Relaxed crystal structures

Lu2NiIn2Sn4 (Cmmm), relaxed in r2SCAN:
{"group": "Cmmm", "cell": {"a": 4.244, "b": 22.47, "c": 4.383}, "sites": [["Lu", "4i", 0, 0.1799, 0], ["Ni", "2c", 0.5, 0, 0.5], ["In", "4i", 0, 0.4314, 0], ["Sn", "4j", 0, 0.071, 0.5], ["Sn", "4j", 0, 0.2962, 0.5]]}

LuRu2Sn (Fm-3m), relaxed in r2SCAN:
{"group": "Fm-3m", "cell": {"a": 6.498}, "sites": [["Lu", "4a", 0, 0, 0], ["Sn", "4b", 0.5, 0.5, 0.5], ["Ru", "8c", 0.25, 0.25, 0.25]]}

LuTaRu4Sn2 (P4/mmm), relaxed in r2SCAN:
{"group": "P4/mmm", "cell": {"a": 4.521, "c": 6.44}, "sites": [["Lu", "1a", 0, 0, 0], ["Ta", "1d", 0.5, 0.5, 0.5], ["Sn", "1b", 0, 0, 0.5], ["Sn", "1c", 0.5, 0.5, 0], ["Ru", "4i", 0, 0.5, 0.2635]]}

LuTaOs4Sn2 (P4/mmm), relaxed in r2SCAN:
{"group": "P4/mmm", "cell": {"a": 4.546, "c": 6.485}, "sites": [["Lu", "1a", 0, 0, 0], ["Ta", "1d", 0.5, 0.5, 0.5], ["Sn", "1b", 0, 0, 0.5], ["Sn", "1c", 0.5, 0.5, 0], ["Os", "4i", 0, 0.5, 0.2637]]}

LuOs2Sn (Fm-3m), relaxed in r2SCAN:
{"group": "Fm-3m", "cell": {"a": 6.526}, "sites": [["Lu", "4a", 0, 0, 0], ["Sn", "4b", 0.5, 0.5, 0.5], ["Os", "8c", 0.25, 0.25, 0.25]]}

LuVRu4Sn2 (P4/mmm), relaxed in r2SCAN:
{"group": "P4/mmm", "cell": {"a": 4.465, "c": 6.393}, "sites": [["Lu", "1a", 0, 0, 0], ["V", "1d", 0.5, 0.5, 0.5], ["Sn", "1b", 0, 0, 0.5], ["Sn", "1c", 0.5, 0.5, 0], ["Ru", "4i", 0, 0.5, 0.2684]]}

Lu2TiTa2Ru10Sn5 (I4/mmm), relaxed in r2SCAN:
{"group": "I4/mmm", "cell": {"a": 4.505, "c": 32.017}, "sites": [["Ti", "2a", 0, 0, 0], ["Lu", "4e", 0, 0, 0.4007], ["Ta", "4e", 0, 0, 0.1988], ["Sn", "2b", 0, 0, 0.5], ["Sn", "4e", 0, 0, 0.0977], ["Sn", "4e", 0, 0, 0.2992], ["Ru", "8g", 0, 0.5, 0.0475], ["Ru", "8g", 0, 0.5, 0.1539], ["Ru", "4d", 0, 0.5, 0.25]]}

LuTaRu4Sn2 (I41/amd), relaxed in r2SCAN:
{"group": "I4_1/amd", "origin": 1, "cell": {"a": 6.416, "c": 12.784}, "sites": [["Lu", "4a", 0, 0, 0], ["Ta", "4b", 0, 0, 0.5], ["Sn", "8e", 0, 0, 0.246], ["Ru", "16f", 0.2654, 0.25, 0.125]]}

Lu2Ta3ReRu9Sn5 (I-4m2), relaxed in r2SCAN:
{"group": "I-4m2", "cell": {"a": 4.519, "c": 32.127}, "sites": [["Ta", "2a", 0, 0, 0], ["Lu", "4e", 0, 0, 0.3998], ["Ta", "4e", 0, 0, 0.2005], ["Sn", "2b", 0, 0, 0.5], ["Sn", "4e", 0, 0, 0.1003], ["Sn", "4e", 0, 0, 0.2997], ["Ru", "4f", 0, 0.5, 0.0474], ["Ru", "4f", 0, 0.5, 0.9525], ["Ru", "4f", 0, 0.5, 0.1528], ["Ru", "4f", 0, 0.5, 0.8466], ["Re", "2c", 0, 0.5, 0.25], ["Ru", "2d", 0, 0.5, 0.75]]}

Lu2WRu6Sn3 (Immm), relaxed in r2SCAN:
{"group": "Immm", "cell": {"a": 4.533, "b": 13.587, "c": 6.451}, "sites": [["W", "2a", 0, 0, 0], ["Lu", "4g", 0, 0.3355, 0], ["Sn", "2c", 0.5, 0.5, 0], ["Sn", "4h", 0, 0.3273, 0.5], ["Ru", "4j", 0.5, 0, 0.2275], ["Ru", "8l", 0, 0.1588, 0.2382]]}

Lu2Ta3ReRu8OsSn5 (I-4m2), relaxed in r2SCAN:
{"group": "I-4m2", "cell": {"a": 4.522, "c": 32.147}, "sites": [["Ta", "2a", 0, 0, 0], ["Lu", "4e", 0, 0, 0.4001], ["Ta", "4e", 0, 0, 0.2007], ["Sn", "2b", 0, 0, 0.5], ["Sn", "4e", 0, 0, 0.1002], ["Sn", "4e", 0, 0, 0.3005], ["Ru", "4f", 0, 0.5, 0.0473], ["Ru", "4f", 0, 0.5, 0.9526], ["Ru", "4f", 0, 0.5, 0.1527], ["Ru", "4f", 0, 0.5, 0.847], ["Re", "2c", 0, 0.5, 0.25], ["Os", "2d", 0, 0.5, 0.75]]}

Lu2Ta3ReRu8OsSn5 (P1), relaxed in r2SCAN:
{"group": "P1", "cell": {"a": 7.839, "b": 7.862, "c": 6.406, "alpha": 65.81, "beta": 65.85, "gamma": 80.41}, "sites": [["Ta", "1a", 0, 0, 0], ["Ta", "1a", 0.3994, 0.1972, 0.2061], ["Lu", "1a", 0.7988, 0.3997, 0.4024], ["Lu", "1a", 0.197, 0.5998, 0.6019], ["Ta", "1a", 0.5953, 0.8023, 0.7996], ["Sn", "1a", -0.001, -0.0004, 0.5028], ["Sn", "1a", 0.4038, 0.207, 0.6986], ["Sn", "1a", 0.8036, 0.4017, 0.8983], ["Sn", "1a", 0.1928, 0.6003, 0.1038], ["Sn", "1a", 0.5916, 0.792, 0.3068], ["Ru", "1a", 0.104, 0.2879, 0.0555], ["Ru", "1a", 0.1042, 0.2894, 0.5544], ["Ru", "1a", 0.498, 0.4986, 0.2366], ["Ru", "1a", 0.4988, 0.5007, 0.7669], ["Ru", "1a", 0.8907, 0.713, 0.4489], ["Ru", "1a", 0.8915, 0.7119, 0.9503], ["Re", "1a", 0.3019, 0.9091, 0.6542], ["Ru", "1a", 0.301, 0.9083, 0.1402], ["Ru", "1a", 0.6963, 0.0922, 0.8655], ["Os", "1a", 0.6959, 0.0921, 0.3488]]}

Lu2Ta3ReRu8OsSn5 (Pmm2), relaxed in r2SCAN:
{"group": "Pmm2", "cell": {"a": 4.542, "b": 4.544, "c": 15.982}, "sites": [["Ta", "1a", 0, 0, 0.0004], ["Ta", "1d", 0.5, 0.5, 0], ["Re", "1b", 0, 0.5, 0.0957], ["Os", "1c", 0.5, 0, 0.0964], ["Lu", "1a", 0, 0, 0.2028], ["Ta", "1d", 0.5, 0.5, 0.2], ["Ru", "1b", 0, 0.5, 0.2985], ["Ru", "1c", 0.5, 0, 0.298], ["Sn", "1a", 0, 0, 0.399], ["Sn", "1d", 0.5, 0.5, 0.3998], ["Ru", "1b", 0, 0.5, 0.4941], ["Ru", "1c", 0.5, 0, 0.4938], ["Lu", "1d", 0.5, 0.5, 0.6002], ["Sn", "1a", 0, 0, 0.5998], ["Ru", "1b", 0, 0.5, 0.7079], ["Ru", "1c", 0.5, 0, 0.7083], ["Sn", "1a", 0, 0, 0.8012], ["Sn", "1d", 0.5, 0.5, 0.8003], ["Ru", "1b", 0, 0.5, 0.9036], ["Ru", "1c", 0.5, 0, 0.9055]]}

LuRu2Sb (Fm-3m), relaxed in r2SCAN:
{"group": "Fm-3m", "cell": {"a": 6.466}, "sites": [["Lu", "4a", 0, 0, 0], ["Sb", "4b", 0.5, 0.5, 0.5], ["Ru", "8c", 0.25, 0.25, 0.25]]}

LuTaRu4Sn2 (R-3m), relaxed in r2SCAN:
{"group": "R-3m", "cell": {"a": 4.529, "c": 22.214}, "sites": [["Lu", "3a", 0, 0, 0], ["Ta", "3b", 0, 0, 0.5], ["Sn", "6c", 0, 0, 0.2511], ["Ru", "6c", 0, 0, 0.1289], ["Ru", "6c", 0, 0, 0.3795]]}

LuTaRu4Sn2 (P4/mmm), relaxed in r2SCAN:
{"group": "P4/mmm", "cell": {"a": 4.465, "c": 6.612}, "sites": [["Lu", "1a", 0, 0, 0], ["Ta", "1b", 0, 0, 0.5], ["Sn", "1c", 0.5, 0.5, 0], ["Sn", "1d", 0.5, 0.5, 0.5], ["Ru", "4i", 0, 0.5, 0.2641]]}
